Relaxed point defects in AsSb3S4Br3Cl (P1)

Each is one defect in a periodic cell, named by the atoms that it adds and removes. Nearby atoms may have rearranged, and its site needn't be the most stable one. Unless it was free, the lattice is the bulk crystal's, which may come from another functional.

One interstitial As atom (As5Br12Cl4S16Sb12, charge -1), loosely relaxed in r2SCAN+rVV10:
49
Lattice="-8.1009 -7.921 -0.0059 -8.4396 7.9275 -0.0062 0.1959 -7.8732 -9.6376" pbc="T T T"
S -9.411 -11.979 -9.173
S -1.117 -7.965 -9.175
S -9.015 -7.817 -9.197
S -9.269 -4.048 -9.156
As -6.754 -7.51 -8.921
As -15.434 -7.773 -8.72
As -7.295 -11.782 -8.352
As -7.104 -3.873 -8.42
Br -12.192 -10.049 -7.982
Br -3.922 -10.009 -8.01
Br -12.37 -6.089 -8.037
Br -4.008 -6.01 -8.042
As -6.78 -5.931 -6.984
Cl -8.173 -10.148 -6.775
Cl -8.005 -2.507 -6.725
Cl -8.629 1.867 -6.598
Cl -8.875 -6.123 -6.265
Sb -11.297 -7.996 -6.194
Sb -11.342 -4.034 -6.213
Sb -2.858 -3.997 -6.079
Sb -11.287 -0.056 -6.15
S -13.694 -4.009 -5.377
S -5.212 -8.056 -5.28
S -5.538 -0.228 -5.324
S -5.233 -4.078 -5.197
S -11.093 -6.026 -4.408
S -2.551 -6.046 -4.372
S -10.924 -2.077 -4.446
S -2.68 -2.029 -4.368
Sb -5.321 1.848 -3.667
Sb -13.268 -2.107 -3.575
Sb -4.862 -6.085 -3.46
Sb -5.025 -2.102 -3.51
Br -8.15 -7.927 -3.312
Br -8.154 -4.151 -3.216
Br -8.172 4.02 -3.206
Br -8.033 -0.291 -3.133
Br -12.169 -4.056 -1.778
Br -12.085 -0.096 -1.685
Br -4.064 -0.033 -1.709
Br -3.8 -4.118 -1.642
Sb -9.218 -5.943 -1.373
Sb -0.87 -1.9 -1.345
Sb -9.242 2.04 -1.326
Sb -9.137 -2.027 -1.232
S -6.839 2.128 -0.766
S -15.116 -1.566 -0.627
S -6.895 -5.996 -0.457
S -6.878 -2.478 -0.412

One interstitial As atom (As5Br12Cl4S16Sb12, charge -3), loosely relaxed in r2SCAN+rVV10:
49
Lattice="-8.1009 -7.921 -0.0059 -8.4396 7.9275 -0.0062 0.1959 -7.8732 -9.6376" pbc="T T T"
S -9.284 -12.387 -9.282
S -1.078 -8.046 -9.281
S -9.448 -7.38 -9.3
S -9.399 -3.922 -9.318
As -7.183 -3.836 -8.791
As -15.492 -7.738 -8.522
As -7.334 -11.498 -8.447
Br -12.393 -10.064 -8.227
As -7.561 -7.932 -8.181
Br -4.015 -6.069 -8.072
Br -12.356 -6.003 -8.041
Br -3.809 -10.041 -7.906
As -8.997 -9.877 -7.556
Cl -8.26 1.653 -6.761
Cl -8.468 -2.056 -6.621
Cl -8.165 -6.371 -6.498
Sb -11.261 -7.909 -6.27
Sb -3.076 -3.999 -6.339
Sb -10.968 -3.908 -6.188
Sb -11.037 -0.021 -6.158
Cl -6.968 -9.995 -5.773
S -4.988 -7.815 -5.427
S -13.342 -4.252 -5.42
S -5.381 -4.076 -5.411
S -5.484 -0.129 -5.394
S -2.721 -2.041 -4.553
S -10.768 -6.18 -4.453
S -2.451 -5.853 -4.495
S -10.975 -2.016 -4.47
Sb -13.571 -2.074 -3.981
Sb -5.06 -2.083 -3.695
Sb -13.107 -6.034 -3.571
Sb -4.793 -6.032 -3.589
Br -8.096 3.929 -3.434
Br -7.772 -8.099 -3.261
Br -7.945 -4.212 -3.207
Br -8.038 0.009 -3.102
Br -12.032 -4.109 -1.908
Br -12.169 -0.027 -1.875
Br -3.872 -3.971 -1.703
Br -4.027 -0.185 -1.68
Sb -9.115 2.048 -1.612
Sb -8.98 -6.093 -1.536
Sb -0.908 -2.036 -1.402
S -7.014 5.833 -0.58
S -6.739 -6.251 -0.47
S -7.206 -2.057 -0.47
Sb -9.761 -1.977 -0.517
S -6.895 2.264 -0.549

One interstitial As atom (As5Br12Cl4S16Sb12, charge +2, atomic moments summing to 0.7 μB), loosely relaxed in r2SCAN+rVV10:
49
Lattice="-8.1009 -7.921 -0.0059 -8.4396 7.9275 -0.0062 0.1959 -7.8732 -9.6376" pbc="T T T"
S -9.173 -11.848 -9.294
S -9.307 -7.953 -9.261
S -9.414 -4.057 -9.264
S -1.352 -7.906 -9.203
As -14.421 -7.892 -8.961
As -7.095 -7.808 -8.735
As -7.091 -11.424 -8.466
As -7.374 -4.153 -8.263
Br -12.131 -10.034 -8.015
Br -3.95 -9.955 -7.996
Br -4.038 -6.052 -7.988
Br -12.203 -5.933 -8.019
As -8.411 0.035 -7.429
Cl -7.917 -10.121 -6.802
Cl -8.081 -5.856 -6.821
Cl -8.372 2.216 -6.745
Cl -8.168 -2.571 -6.646
Sb -11.12 -7.964 -6.178
Sb -11.26 -3.992 -6.195
Sb -2.982 -4.027 -6.21
Sb -3.014 -7.977 -6.112
S -5.381 -0.085 -5.4
S -5.328 -8.027 -5.293
S -5.308 -4.097 -5.341
S -13.594 -4.038 -5.331
S -2.646 -2.042 -4.45
S -10.821 -5.964 -4.436
S -2.574 -6.031 -4.414
S -10.941 -1.998 -4.412
Sb -4.921 -6.025 -3.561
Sb -13.286 -2.115 -3.559
Sb -4.99 -2.081 -3.619
Sb -5.065 1.858 -3.597
Br -8.086 -0.087 -3.27
Br -8.011 -8.024 -3.235
Br -7.941 -4.036 -3.094
Br -8.148 3.954 -3.088
Br -3.972 -0.08 -1.775
Br -12.132 -4.041 -1.723
Br -3.88 -3.995 -1.735
Br -12.145 -0.071 -1.703
Sb -9.243 -2.031 -1.451
Sb -9.031 -6.051 -1.356
Sb -9.294 1.889 -1.426
Sb -9.337 5.901 -1.329
S -6.689 -6.127 -0.532
S -6.872 -1.88 -0.495
S -6.947 1.834 -0.516
S -7.032 5.978 -0.407

One interstitial As atom (As5Br12Cl4S16Sb12, charge +4, atomic moments summing to 0.7 μB), loosely relaxed in r2SCAN+rVV10:
49
Lattice="-8.1009 -7.921 -0.0059 -8.4396 7.9275 -0.0062 0.1959 -7.8732 -9.6376" pbc="T T T"
S -1.284 -8.032 -9.552
As -15.658 -8.018 -9.377
S -9.509 -3.881 -9.294
S -9.141 -11.956 -9.184
S -9.358 -7.828 -9.121
As -7.346 -3.801 -8.782
As -6.998 -11.408 -8.459
As -7.225 -7.4 -8.386
Br -4.089 -6.023 -8.062
Br -3.974 -10.083 -8.008
Br -12.301 -9.883 -7.925
Br -12.373 -6.153 -7.878
As -6.516 -0.061 -6.968
Cl -7.896 -10.174 -6.795
Cl -8.059 -5.981 -6.774
Cl -7.942 -1.749 -6.471
Cl -7.951 1.566 -6.467
Sb -2.891 -8.005 -6.301
Sb -3.075 -4.101 -6.226
Sb -11.252 -3.992 -6.189
Sb -11.096 -7.97 -6.042
S -5.252 -8.085 -5.464
S -13.567 -4.061 -5.284
S -5.392 -4.134 -5.314
S -5.292 -0.117 -4.986
S -2.593 -6.065 -4.498
S -10.887 -1.99 -4.488
S -10.79 -5.968 -4.35
S -2.732 -2.168 -4.358
Sb -4.944 -6.181 -3.691
Sb -13.241 -2.014 -3.69
Br -8.042 -8.222 -3.506
Sb -13.068 -5.847 -3.353
Sb -5.028 -2.363 -3.379
Br -8.257 3.787 -3.262
Br -8.013 -3.963 -3.17
Br -8.1 0.005 -2.989
Sb -1.118 -2.088 -1.886
Br -12.186 -0.068 -1.723
Br -4.004 -0.121 -1.69
Br -3.976 -4.155 -1.624
Br -12.09 -3.981 -1.627
Sb -9.148 -5.762 -1.459
Sb -9.492 1.95 -1.353
Sb -9.185 -1.882 -1.249
S -6.769 -6.281 -0.812
S -7.132 5.838 -0.826
S -6.861 -1.91 -0.38
S -7.071 2.128 -0.445

One interstitial S atom (As4Br12Cl4S17Sb12, charge +2), loosely relaxed in r2SCAN+rVV10:
49
Lattice="-8.1009 -7.921 -0.0059 -8.4396 7.9275 -0.0062 0.1959 -7.8732 -9.6376" pbc="T T T"
S -13.87 -8.789 -9.523
S -9.305 -11.771 -9.213
S -9.299 -7.944 -9.24
S -9.446 -4.069 -9.241
S -0.856 -8.014 -9.109
As -7.077 -7.855 -8.72
As -7.26 -11.477 -8.259
As -15.429 -7.301 -8.195
Br -3.9 -9.936 -8.082
Br -12.278 -6.211 -8.054
As -7.484 -4.102 -8.099
Br -12.25 -10.141 -7.966
Br -3.972 -6.019 -8.013
Cl -8.088 -10.003 -6.677
Cl -8.138 -5.765 -6.678
Cl -0.153 -5.618 -6.677
Cl -8.139 -2.374 -6.735
Sb -2.919 -7.953 -6.33
Sb -11.25 -4.004 -6.268
Sb -11.117 -7.93 -6.128
Sb -2.979 -4.013 -6.083
S -5.236 -8.026 -5.408
S -13.589 -4.108 -5.406
S -5.326 -4.052 -5.269
S -5.348 -0.139 -5.298
S -10.874 -2.102 -4.564
S -10.794 -5.981 -4.457
S -2.587 -5.941 -4.445
S -2.598 -2.087 -4.338
Sb -13.211 -2.103 -3.754
Sb -4.937 -6.036 -3.6
Sb -5.032 1.859 -3.561
Sb -4.945 -2.082 -3.495
Br -8.069 -0.106 -3.267
Br -7.916 -7.975 -3.077
Br -8.162 3.929 -3.149
Br -7.927 -4.081 -3.032
Br -11.931 -0.039 -2.004
Br -12.031 -4.06 -1.786
Br -3.916 -4.08 -1.67
Br -3.846 -0.056 -1.698
Sb -9.203 -2.032 -1.421
Sb -9.223 1.863 -1.41
Sb -9.35 5.89 -1.348
Sb -9.065 -5.983 -1.23
S -6.869 5.523 -0.779
S -6.904 1.784 -0.482
S -6.876 -1.943 -0.392
S -6.762 -5.861 -0.247

One interstitial S atom (As4Br12Cl4S17Sb12, charge +4), loosely relaxed in r2SCAN+rVV10:
49
Lattice="-8.1009 -7.921 -0.0059 -8.4396 7.9275 -0.0062 0.1959 -7.8732 -9.6376" pbc="T T T"
S -0.945 -7.97 -9.2
S -9.361 -3.836 -9.149
S -9.33 -12.172 -9.037
S -8.715 -8.332 -8.887
As -15.235 -7.826 -8.732
As -7.254 -3.434 -8.359
Br -4.042 -10.123 -8.19
Br -12.118 -9.967 -8.071
As -6.832 -7.162 -8.129
Br -12.055 -6.121 -8.143
Br -4 -6.14 -8.09
As -7.401 -12.202 -7.903
Cl -8.071 -5.933 -6.678
Cl -8.113 -2.081 -6.737
Cl -8.204 1.836 -6.601
Cl -8.14 -10.66 -6.393
Sb -11.295 -4.242 -6.361
Sb -2.915 -7.856 -6.273
Sb -11.062 -8.109 -6.227
Sb -2.97 -3.992 -6.237
S -5.229 -8.124 -5.405
S -13.586 -4.143 -5.408
S -5.344 -4.076 -5.353
S -5.321 -0.13 -5.416
S -10.741 -5.956 -4.554
S -2.555 -6.05 -4.5
S -10.922 -2.108 -4.498
S -2.619 -2.143 -4.464
Sb -13.079 -6.088 -3.673
Sb -13.318 -2.099 -3.695
Sb -4.984 -2.119 -3.682
Sb -4.885 -6.031 -3.61
Br -7.842 -8.176 -3.275
Br -8.208 -0.137 -3.269
Br -8.016 -3.862 -3.106
Br -8.177 3.675 -3.026
Sb -9.818 -2.02 -2.276
Br -3.573 -0.005 -1.937
Br -3.824 -4.157 -1.815
Br -12.035 -4.033 -1.757
Br -12.109 -0.17 -1.772
Sb -0.912 -1.891 -1.446
Sb -9.062 -5.966 -1.204
Sb -9.154 2.098 -1.129
S -6.672 -6.119 -0.474
S -6.985 5.979 -0.473
S -6.824 2.056 -0.315
S -7.637 -1.855 -0.167
S -5.799 -1.26 -0.242

One interstitial S atom (As4Br12Cl4S17Sb12, charge -2), loosely relaxed in r2SCAN+rVV10:
49
Lattice="-8.1009 -7.921 -0.0059 -8.4396 7.9275 -0.0062 0.1959 -7.8732 -9.6376" pbc="T T T"
S -6.866 -9.909 -9.448
S -1.1 -8.04 -9.308
S -9.387 -3.836 -9.337
S -9.29 -12.128 -9.15
S -9.5 -7.611 -9.163
As -7.144 -3.746 -8.809
As -7.409 0.034 -8.489
As -7.178 -11.939 -8.312
Br -12.238 -10.068 -8.248
Br -3.876 -9.995 -8.059
Br -4.127 -6.06 -8.079
Br -12.384 -5.762 -8.128
As -7.629 -7.496 -7.843
Cl -8.19 -5.449 -6.786
Cl -8.384 -1.972 -6.815
Cl -8.291 1.421 -6.788
Sb -11.187 -4.015 -6.353
Sb -3.113 -4.019 -6.395
Cl -8.134 -11.422 -6.292
Sb -11.021 -8.001 -6.314
S -8.55 -8.542 -6.196
Sb -11.26 -0.069 -6.25
S -5.175 -8.047 -5.393
S -13.484 -4.034 -5.399
S -5.419 -4.032 -5.405
S -5.572 -0.091 -5.35
S -10.777 -6.07 -4.55
S -2.727 -1.982 -4.585
S -2.532 -5.947 -4.548
S -10.84 -1.98 -4.502
Sb -5.089 -1.998 -3.755
Sb -13.127 -6.107 -3.714
Sb -4.838 -6.017 -3.645
Sb -13.162 -2.091 -3.645
Br -8.147 3.971 -3.266
Br -7.79 -7.933 -3.164
Br -7.971 -3.87 -2.933
Br -7.957 -0.206 -2.832
Br -11.968 -4.017 -1.845
Br -3.832 -4.04 -1.81
Br -12.174 0.003 -1.784
Br -4.01 -0.07 -1.749
Sb -0.894 -2.017 -1.538
Sb -9.221 2.066 -1.36
Sb -9.073 -6.069 -1.345
Sb -9.18 -1.985 -1.05
S -7.025 5.923 -0.662
S -6.936 2.261 -0.511
S -6.799 -6.174 -0.423

One interstitial S atom (As4Br12Cl4S17Sb12, charge -4), relaxed in r2SCAN+rVV10:
49
Lattice="-8.1009 -7.921 -0.0059 -8.4396 7.9275 -0.0062 0.1959 -7.8732 -9.6376" pbc="T T T"
S -9.132 -12.295 -9.198
S -1.05 -7.855 -9.176
S -9.394 -7.842 -9.167
S -9.402 -4.122 -9.176
As -7.035 -12.844 -8.438
As -7.237 -7.851 -8.421
As -7.261 -3.929 -8.38
Br -12.03 -10.033 -8.167
Br -3.814 -10.192 -8.126
Br -12.318 -6.035 -8.078
Br -4.126 -6.046 -8.09
As -7.621 0.521 -7.906
Cl -8.224 -2.52 -6.719
Cl -8.287 -5.89 -6.628
Cl -8.372 -9.175 -6.528
Sb -11.192 -4.059 -6.334
Sb -2.843 -4.112 -6.31
Sb -11.041 -0.031 -6.279
Sb -11.026 -8.092 -6.232
Cl -8.333 -12.19 -6.109
S -8.588 0.518 -5.931
S -5.273 -8.094 -5.428
S -13.518 -4.121 -5.399
S -5.356 -4.115 -5.413
S -5.354 -0.223 -5.38
S -10.778 -6.101 -4.481
S -2.6 -6.08 -4.499
S -2.615 -2.124 -4.496
S -10.861 -2.029 -4.54
Sb -4.994 -6.136 -3.793
Sb -13.227 -2.038 -3.761
Sb -4.984 -2.208 -3.704
Sb -4.982 1.801 -3.607
Br -8.074 -3.82 -3.191
Br -7.794 -8.248 -3.136
Br -8.09 -0.273 -2.972
Br -8.072 3.903 -3.02
Br -12.04 -4.158 -1.813
Br -3.764 -4.114 -1.844
Br -12.21 -0.125 -1.809
Br -3.929 -0.141 -1.759
Sb -9.031 -6.126 -1.441
Sb -9.217 1.865 -1.304
Sb -9.189 5.802 -1.191
Sb -9.07 -2.124 -1.126
S -6.686 -5.977 -0.824
S -6.937 1.838 -0.451
S -6.976 5.692 -0.224
S -6.905 -1.896 -0.081

One interstitial S atom (As4Br12Cl4S17Sb12, charge +3, atomic moments summing to 0.7 μB), loosely relaxed in r2SCAN+rVV10:
49
Lattice="-8.1009 -7.921 -0.0059 -8.4396 7.9275 -0.0062 0.1959 -7.8732 -9.6376" pbc="T T T"
S -0.934 -7.983 -9.193
S -9.367 -3.841 -9.165
S -9.361 -12.22 -9.026
S -8.838 -8.218 -8.925
As -15.223 -7.838 -8.727
As -7.248 -3.466 -8.374
As -6.843 -7.196 -8.21
Br -12.156 -9.993 -8.059
Br -4.047 -6.153 -8.086
Br -12.049 -6.114 -8.144
Br -3.869 -10.088 -8.004
As -7.404 -12.159 -7.932
Cl -8.047 -5.926 -6.693
Cl -8.127 -2.089 -6.743
Cl -8.163 1.872 -6.603
Cl -8.128 -10.62 -6.416
Sb -11.178 -4.211 -6.39
Sb -2.901 -7.901 -6.312
Sb -11.056 -8.08 -6.201
Sb -2.985 -4.009 -6.207
S -5.212 -8.103 -5.399
S -13.502 -4.176 -5.428
S -5.319 -0.147 -5.402
S -5.345 -4.075 -5.322
S -10.709 -6.043 -4.514
S -2.554 -6.024 -4.476
S -10.913 -2.097 -4.531
S -2.602 -2.151 -4.45
Sb -13.035 -6.111 -3.687
Sb -13.301 -2.132 -3.739
Sb -4.867 -6.056 -3.604
Sb -4.95 -2.122 -3.624
Br -7.834 -8.174 -3.27
Br -8.203 -0.131 -3.265
Br -8.008 -3.859 -3.091
Br -8.154 3.708 -3.048
Sb -9.793 -2.015 -2.27
Br -3.548 -0.075 -1.859
Br -12.017 -4.035 -1.777
Br -12.118 -0.173 -1.772
Br -3.853 -4.116 -1.75
Sb -0.923 -1.899 -1.45
Sb -9.064 -5.997 -1.202
Sb -9.184 2.107 -1.164
S -6.67 -6.133 -0.474
S -6.986 5.969 -0.472
S -6.026 -1.182 -0.42
S -6.852 2.107 -0.336
S -7.823 -1.864 -0.127

One interstitial S atom (As4Br12Cl4S17Sb12, charge +1, atomic moments summing to 0.7 μB), loosely relaxed in r2SCAN+rVV10:
49
Lattice="-8.1009 -7.921 -0.0059 -8.4396 7.9275 -0.0062 0.1959 -7.8732 -9.6376" pbc="T T T"
S -9.34 -11.76 -9.198
S -0.907 -7.97 -9.161
S -9.292 -7.937 -9.235
S -9.429 -4.073 -9.233
As -7.07 -7.87 -8.704
As -15.438 -7.327 -8.312
As -7.287 -11.543 -8.221
Br -3.913 -9.952 -8.076
Br -12.303 -6.196 -8.081
As -7.457 -4.1 -8.087
Br -3.968 -6.029 -8.012
Br -12.143 -10.114 -7.879
Cl -8.135 -9.954 -6.658
Cl -8.17 -5.792 -6.652
Cl -8.129 -2.357 -6.741
Cl -0.133 -5.545 -6.62
Sb -2.893 -7.962 -6.295
Sb -11.251 -4.048 -6.263
Sb -11.126 -8 -6.178
Sb -2.866 -4.045 -6.127
S -5.219 -8.041 -5.402
S -13.595 -4.105 -5.412
S -5.252 -4.102 -5.291
S -5.362 -0.148 -5.323
S -10.877 -2.133 -4.556
S -10.807 -5.977 -4.458
S -2.551 -6.027 -4.43
S -2.591 -2.057 -4.372
Sb -13.204 -2.132 -3.72
Sb -4.884 -6.067 -3.62
Sb -4.932 -2.112 -3.551
Sb -5.035 1.836 -3.594
Br -8.07 -0.112 -3.267
Br -8.149 3.911 -3.153
Br -7.932 -4.055 -3.063
Br -7.873 -7.972 -3.029
Br -11.865 -0.133 -1.968
Br -12.078 -4.054 -1.755
Br -3.855 -4.075 -1.694
Br -3.871 -0.051 -1.712
Sb -9.206 -1.994 -1.403
Sb -0.932 -2.018 -1.357
Sb -9.214 1.889 -1.406
Sb -9.102 -5.901 -1.26
S -6.981 5.497 -0.597
S -6.897 1.778 -0.478
S -6.883 -1.946 -0.377
S -6.815 -5.719 -0.239
S -14.213 -0.771 -0.011

One interstitial S atom (As4Br12Cl4S17Sb12, charge -1, atomic moments summing to 0.7 μB), loosely relaxed in r2SCAN+rVV10:
49
Lattice="-8.1009 -7.921 -0.0059 -8.4396 7.9275 -0.0062 0.1959 -7.8732 -9.6376" pbc="T T T"
S -1.142 -7.971 -9.265
S -9.364 -3.887 -9.274
S -9.249 -12.037 -9.208
S -9.437 -7.763 -9.191
As -7.094 -3.821 -8.84
As -7.042 -11.937 -8.591
As -7.521 0.071 -8.313
Br -12.251 -10.082 -8.195
Br -4.113 -6.011 -8.054
Br -12.385 -5.819 -8.097
Br -3.898 -10.044 -8.042
As -7.554 -7.627 -7.911
Cl -8.14 -5.675 -6.78
Cl -8.326 -1.786 -6.795
Cl -8.292 1.608 -6.735
Cl -8.12 -10.989 -6.466
Sb -3.118 -4.03 -6.373
Sb -11.257 -4.016 -6.343
Sb -11.172 -8.014 -6.246
Sb -11.279 -0.063 -6.175
S -8.441 -8.506 -6.063
S -5.193 -8.045 -5.36
S -13.534 -4.059 -5.354
S -5.41 -4.052 -5.369
S -5.535 -0.101 -5.355
S -10.795 -6.099 -4.525
S -2.539 -5.978 -4.507
S -10.864 -1.984 -4.476
S -2.736 -1.982 -4.529
Sb -5.085 -2.044 -3.705
Sb -13.121 -6.096 -3.645
Sb -4.838 -6.039 -3.583
Sb -13.193 -2.094 -3.629
Br -8.242 3.981 -3.304
Br -7.744 -7.935 -3.058
Br -8.057 -3.908 -3.139
Br -7.995 -0.111 -2.978
Br -11.986 -4.04 -1.826
Br -3.809 -4.042 -1.797
Br -4.024 -0.08 -1.714
Br -12.205 -0.012 -1.742
Sb -0.884 -2.061 -1.455
Sb -9.243 2 -1.353
Sb -9.127 -6.057 -1.339
Sb -9.127 -2.072 -1.242
S -6.923 2.224 -0.552
S -7.02 5.913 -0.583
S -6.831 -6.017 -0.437
S -6.917 -2.119 -0.175

One interstitial S atom (As4Br12Cl4S17Sb12, charge -3, atomic moments summing to 0.5 μB), loosely relaxed in r2SCAN+rVV10:
49
Lattice="-8.1009 -7.921 -0.0059 -8.4396 7.9275 -0.0062 0.1959 -7.8732 -9.6376" pbc="T T T"
S -7.211 -1.876 -9.373
S -9.202 -11.739 -9.285
S -9.341 -8.039 -9.301
S -9.385 -4.355 -9.173
S -1.239 -7.417 -9.086
As -6.976 -11.669 -8.751
As -7.233 -7.937 -8.449
As -7.283 -3.938 -8.328
Br -4.017 -10.109 -8.161
Br -4.093 -5.729 -8.061
Br -12.123 -9.997 -8.027
Br -12.328 -6.044 -8.036
As -7.799 0.474 -7.866
Cl -8.066 -6.452 -6.789
Cl -8.019 -13.281 -6.698
Cl -8.22 -9.815 -6.691
Sb -11.328 -4.074 -6.374
Sb -2.855 -4.037 -6.309
Cl -8.169 -3.441 -6.336
Sb -11.157 -0.067 -6.277
Sb -10.993 -8.061 -6.152
S -8.692 -0.545 -6.154
S -5.371 -7.995 -5.351
S -13.611 -4.056 -5.391
S -5.28 -0.164 -5.36
S -5.167 -4.031 -5.344
S -2.495 -6.075 -4.51
S -10.762 -5.961 -4.516
S -10.983 -1.95 -4.546
S -2.519 -2.001 -4.41
Sb -4.872 -6.115 -3.692
Sb -13.349 -1.979 -3.747
Sb -13.09 -6.005 -3.613
Sb -4.874 -2.096 -3.6
Br -7.936 -3.907 -3.308
Br -7.837 -0.123 -3.189
Br -7.915 3.819 -3
Br -7.771 -7.928 -2.851
Br -3.664 -4.062 -1.782
Br -12.113 -4.03 -1.802
Br -12.302 -0.08 -1.725
Br -3.856 0.011 -1.743
Sb -9.155 -2.054 -1.456
Sb -9.038 1.8 -1.476
Sb -8.974 -5.913 -1.41
Sb -9.705 5.816 -0.693
S -6.828 -2.022 -0.619
S -6.717 -5.613 -0.494
S -6.847 1.628 -0.418

One interstitial Br atom (As4Br13Cl4S16Sb12, charge +1), loosely relaxed in r2SCAN+rVV10:
49
Lattice="-8.1009 -7.921 -0.0059 -8.4396 7.9275 -0.0062 0.1959 -7.8732 -9.6376" pbc="T T T"
S -9.278 -11.905 -9.278
S -9.251 -8.028 -9.272
S -9.459 -3.955 -9.26
S -1.079 -7.883 -9.198
As -7.001 -7.945 -8.897
As -7.171 -11.586 -8.488
As -15.476 -7.509 -8.489
As -7.407 -3.516 -8.36
Br -12.202 -9.952 -8.028
Br -3.997 -9.892 -8.044
Br -12.384 -6.073 -8.043
Br -3.975 -6.083 -8.001
Cl -7.971 -10.176 -6.839
Cl -8.859 -5.631 -6.784
Cl -8.266 1.908 -6.802
Cl -8.272 -2.149 -6.74
Sb -11.212 -7.89 -6.295
Sb -2.848 -7.899 -6.347
Sb -2.916 -3.922 -6.151
Sb -11.358 -3.998 -6.144
Br -6.909 -6.897 -6.006
S -5.453 -0.143 -5.386
S -13.711 -4.083 -5.276
S -5.255 -4.029 -5.325
S -5.089 -8.115 -5.201
S -2.478 -5.966 -4.468
S -10.956 -5.97 -4.433
S -11.023 -2.079 -4.416
S -2.618 -1.994 -4.436
Sb -4.971 -2.091 -3.647
Sb -5.183 1.749 -3.611
Sb -4.744 -6.012 -3.466
Sb -13.295 -2.312 -3.413
Br -8.167 -0.18 -3.264
Br -7.997 -4.067 -3.2
Br -7.885 -8.088 -3.077
Br -8.174 3.891 -3.107
Br -3.857 -4.071 -1.677
Br -3.941 -0.053 -1.726
Br -12.154 -0.05 -1.692
Br -12.224 -4.078 -1.639
Sb -9.279 -2.059 -1.507
Sb -9.121 -6.001 -1.375
Sb -0.946 -1.997 -1.341
Sb -9.253 1.929 -1.325
S -6.907 -2.093 -0.596
S -6.8 -6.021 -0.473
S -6.916 1.77 -0.534
S -7.1 5.921 -0.339

One interstitial Br atom (As4Br13Cl4S16Sb12, charge +3), loosely relaxed in r2SCAN+rVV10:
49
Lattice="-8.1009 -7.921 -0.0059 -8.4396 7.9275 -0.0062 0.1959 -7.8732 -9.6376" pbc="T T T"
S -9.54 -7.991 -9.389
S -9.508 -3.891 -9.371
S -9.287 -11.911 -9.259
S -1.033 -7.932 -9.189
As -7.355 -7.915 -9.026
As -15.341 -7.81 -8.713
As -7.473 -3.583 -8.4
As -7.321 -11.877 -8.099
Br -3.861 -6.112 -8.053
Br -12.35 -9.989 -7.958
Br -12.393 -6.013 -7.958
Br -3.948 -9.855 -7.948
Cl -8.785 -5.733 -7.013
Cl -8.231 -2.231 -6.757
Cl -8.085 -10.27 -6.683
Cl -8.308 2.234 -6.738
Sb -2.775 -7.899 -6.377
Sb -11.237 -7.895 -6.273
Br -6.745 -7.051 -6.267
Sb -11.274 -4.007 -6.132
Sb -2.991 -3.92 -6.145
S -5.476 -0.105 -5.344
S -5.04 -8.084 -5.237
S -13.627 -4.063 -5.236
S -5.33 -4.117 -5.245
S -10.886 -6.003 -4.429
S -2.428 -5.908 -4.418
S -10.951 -2.052 -4.387
S -2.673 -2.007 -4.427
Sb -5.005 -2.048 -3.588
Sb -5.121 1.765 -3.599
Sb -4.661 -5.986 -3.423
Sb -13.204 -2.316 -3.379
Br -8.205 -0.067 -3.308
Br -7.904 -8.001 -3.18
Br -7.914 -4.058 -3.113
Br -8.107 3.947 -3.098
Br -3.919 -0.1 -1.722
Br -3.96 -4.054 -1.631
Br -12.211 -4.038 -1.594
Br -12.12 0.038 -1.6
Sb -9.152 -2.149 -1.485
Sb -9.268 1.982 -1.529
Sb -9.082 -6.046 -1.362
Sb -1.013 -1.945 -1.42
S -6.761 -6.114 -0.473
S -6.863 -1.849 -0.493
S -6.957 1.758 -0.538
S -7.109 6 -0.407

One interstitial Br atom (As4Br13Cl4S16Sb12, charge -1), loosely relaxed in r2SCAN+rVV10:
49
Lattice="-8.1009 -7.921 -0.0059 -8.4396 7.9275 -0.0062 0.1959 -7.8732 -9.6376" pbc="T T T"
S -9.065 -11.853 -9.379
S -1.225 -8.024 -9.188
S -9.557 -7.785 -9.228
S -9.56 -3.941 -9.202
As -7.416 -3.727 -8.457
As -7.44 -7.604 -8.37
As -7.576 0.147 -8.298
Br -12.253 -9.965 -7.995
Br -4.038 -6.038 -7.993
Br -3.788 -9.919 -7.911
Br -12.278 -5.999 -7.912
Cl -6.376 -11.753 -7.598
Cl -8.411 -5.943 -6.695
Cl -8.369 -2.19 -6.68
Cl -8.511 1.567 -6.692
Br -8.529 -9.559 -6.523
Sb -11.125 -8.008 -6.163
Sb -2.908 -7.96 -6.152
Sb -3.015 -3.964 -6.176
Sb -11.197 -4.055 -6.089
S -5.404 -4.044 -5.379
S -5.269 -8.032 -5.312
S -5.478 -0.085 -5.297
S -13.514 -4.094 -5.104
S -2.681 -5.915 -4.375
S -10.943 -2.006 -4.353
S -2.82 -2.045 -4.375
S -10.845 -6.047 -4.333
Sb -5.026 -6.03 -3.631
Sb -5.183 -2.061 -3.627
Sb -13.258 -2.082 -3.467
Sb -5.082 1.804 -3.478
Br -8.279 0.093 -3.279
Br -7.99 -8.09 -3.19
Br -8.222 3.898 -3.225
Br -8.031 -4.076 -3.107
Br -3.968 -0.132 -1.651
Br -12.279 -0.009 -1.662
Br -12.155 -4.012 -1.627
Br -4.008 -4.013 -1.62
Sb -9.302 -1.784 -1.355
Sb -9.378 2.049 -1.383
Sb -9.184 -6.084 -1.338
Sb -0.998 -2.033 -1.347
S -6.994 -1.459 -0.478
S -6.869 -6.408 -0.398
S -7.105 2.011 -0.358
S -7.145 5.8 -0.383
As -6.981 -3.831 -0.04
